Relaxed structures from a DFT study of ZrCp(NMe2)3 adsorbed on amorphous SiO2 with 4.1 OH per nm²

They can include metastable forms and reference structures, such as a clean host or a free molecule. Learned potentials proposed many of the starting structures, and made any amorphous part.

The free adsorbate (C11H23N3Zr), relaxed in r2SCAN+rVV10:
38
C11H23N3Zr
Zr 0.206 -0.046 0.161
C 1.158 -1.51 2.072
C 1.117 -0.185 2.574
C 2.038 0.592 1.84
C 2.635 -0.247 0.869
C 2.097 -1.549 1.021
H 0.564 -2.341 2.421
H 0.489 0.174 3.376
H 2.233 1.645 1.976
H 3.38 0.046 0.144
H 2.351 -2.41 0.423
C -2.676 -0.393 -0.099
N -1.651 -0.505 0.929
C -2.222 -0.983 2.163
H -3.153 -1.363 -0.306
H -3.468 0.308 0.203
H -2.253 -0.028 -1.04
H -2.693 -1.971 2.036
H -3.005 -0.304 2.531
H -1.464 -1.069 2.939
C 0.485 -0.404 -2.983
N 0.282 -0.996 -1.681
C 0.232 -2.439 -1.759
H 1.434 -0.726 -3.443
H -0.318 -0.686 -3.682
H 0.495 0.685 -2.913
H -0.567 -2.779 -2.436
H 1.176 -2.872 -2.131
H 0.03 -2.878 -0.777
C -1.002 2.871 -0.069
N 0.068 1.942 -0.358
C 1.229 2.619 -0.891
H -1.329 3.4 -0.976
H -0.69 3.638 0.657
H -1.863 2.346 0.348
H 0.999 3.127 -1.839
H 1.62 3.381 -0.199
H 2.037 1.91 -1.097
